Relaxed structures: Zr10Si7

One point defect at a time was put into Zr10Si7: Zr vacancy (site 1 of 3); C interstitial. The perfect cell has 34 atoms. Its lattice was held, and the atoms relaxed.

Zr10Si7 (P-31m), relaxed in r2SCAN:
{"group": "P-31m", "cell": {"a": 8.101, "c": 5.664}, "sites": [["Si", "1a", 0, 0, 0], ["Si", "6k", 0, 0.3893, 0.7534], ["Zr", "2c", "1/3", "2/3", 0], ["Zr", "2d", "1/3", "2/3", 0.5], ["Zr", "6k", 0, 0.2639, 0.258]]}

Zr10Si7 (P-31m), relaxed in PBEsol:
{"group": "P-31m", "cell": {"a": 8.035, "c": 5.602}, "sites": [["Si", "1a", 0, 0, 0], ["Si", "6k", 0, 0.3887, 0.7554], ["Zr", "2c", "1/3", "2/3", 0], ["Zr", "2d", "1/3", "2/3", 0.5], ["Zr", "6k", 0, 0.2642, 0.2602]]}

Zr10Si7 (P-31m), relaxed in r2SCAN+D3(BJ):
{"group": "P-31m", "cell": {"a": 8.063, "c": 5.63}, "sites": [["Si", "1a", 0, 0, 0], ["Si", "6k", 0, 0.3891, 0.754], ["Zr", "2c", "1/3", "2/3", 0], ["Zr", "2d", "1/3", "2/3", 0.5], ["Zr", "6k", 0, 0.2639, 0.2589]]}

A neutral Zr vacancy (site 1 of 3) in Zr10Si7 (P-31m), 34-atom cell, relaxed in r2SCAN:
{"group": "P312", "cell": {"a": 8.101, "c": 11.328}, "sites": [["Si", "1a", 0, 0, 0], ["Si", "1b", 0, 0, 0.5], ["Si", "6l", 0.0036, 0.3919, 0.375], ["Si", "6l", 0.3905, 0.0076, 0.8716], ["Zr", "1d", "1/3", "2/3", 0.5], ["Zr", "1e", "2/3", "1/3", 0], ["Zr", "1f", "2/3", "1/3", 0.5], ["Zr", "2h", "1/3", "2/3", 0.2333], ["Zr", "2i", "2/3", "1/3", 0.252], ["Zr", "6l", 0.0001, 0.263, 0.6298], ["Zr", "6l", 0.0027, 0.2682, 0.1262]]}

A neutral Zr vacancy (site 1 of 3) in Zr10Si7 (P-31m), 34-atom cell, relaxed in PBEsol:
{"group": "P312", "cell": {"a": 8.035, "c": 11.203}, "sites": [["Si", "1a", 0, 0, 0], ["Si", "1b", 0, 0, 0.5], ["Si", "6l", 0.0036, 0.3914, 0.3758], ["Si", "6l", 0.3898, 0.0074, 0.8733], ["Zr", "1d", "1/3", "2/3", 0.5], ["Zr", "1e", "2/3", "1/3", 0], ["Zr", "1f", "2/3", "1/3", 0.5], ["Zr", "2h", "1/3", "2/3", 0.2336], ["Zr", "2i", "2/3", "1/3", 0.2519], ["Zr", "6l", 0.0002, 0.2632, 0.6311], ["Zr", "6l", 0.0029, 0.2685, 0.1271]]}

A neutral Zr vacancy (site 1 of 3) in Zr10Si7 (P-31m), 34-atom cell, relaxed in r2SCAN+D3(BJ):
{"group": "P312", "cell": {"a": 8.063, "c": 11.26}, "sites": [["Si", "1a", 0, 0, 0], ["Si", "1b", 0, 0, 0.5], ["Si", "6l", 0.0037, 0.3918, 0.3752], ["Si", "6l", 0.3902, 0.0073, 0.8724], ["Zr", "1d", "1/3", "2/3", 0.5], ["Zr", "1e", "2/3", "1/3", 0], ["Zr", "1f", "2/3", "1/3", 0.5], ["Zr", "2h", "1/3", "2/3", 0.233], ["Zr", "2i", "2/3", "1/3", 0.2519], ["Zr", "6l", 0.0002, 0.263, 0.6302], ["Zr", "6l", 0.0028, 0.2683, 0.1264]]}

A neutral C interstitial in Zr10Si7 (P-31m), 34-atom cell, relaxed in r2SCAN:
{"group": "P-31m", "cell": {"a": 8.101, "c": 11.328}, "sites": [["C", "1a", 0, 0, 0], ["Si", "2e", 0, 0, 0.266], ["Si", "6k", 0, 0.3855, 0.6287], ["Si", "6k", 0, 0.4004, 0.126], ["Zr", "2c", "1/3", "2/3", 0], ["Zr", "2d", "1/3", "2/3", 0.5], ["Zr", "4h", "1/3", "2/3", 0.2503], ["Zr", "6k", 0, 0.2454, 0.8837], ["Zr", "6k", 0, 0.2714, 0.3792]]}

A neutral C interstitial in Zr10Si7 (P-31m), 34-atom cell, relaxed in PBEsol:
{"group": "P-31m", "cell": {"a": 8.035, "c": 11.203}, "sites": [["C", "1a", 0, 0, 0], ["Si", "2e", 0, 0, 0.265], ["Si", "6k", 0, 0.3849, 0.6299], ["Si", "6k", 0, 0.3996, 0.1264], ["Zr", "2c", "1/3", "2/3", 0], ["Zr", "2d", "1/3", "2/3", 0.5], ["Zr", "4h", "1/3", "2/3", 0.2502], ["Zr", "6k", 0, 0.2466, 0.8843], ["Zr", "6k", 0, 0.2714, 0.3809]]}

A neutral C interstitial in Zr10Si7 (P-31m), 34-atom cell, relaxed in r2SCAN+D3(BJ):
{"group": "P-31m", "cell": {"a": 8.063, "c": 11.26}, "sites": [["C", "1a", 0, 0, 0], ["Si", "2e", 0, 0, 0.2659], ["Si", "6k", 0, 0.3852, 0.6291], ["Si", "6k", 0, 0.4001, 0.1261], ["Zr", "2c", "1/3", "2/3", 0], ["Zr", "2d", "1/3", "2/3", 0.5], ["Zr", "4h", "1/3", "2/3", 0.2503], ["Zr", "6k", 0, 0.2461, 0.8836], ["Zr", "6k", 0, 0.2715, 0.3797]]}
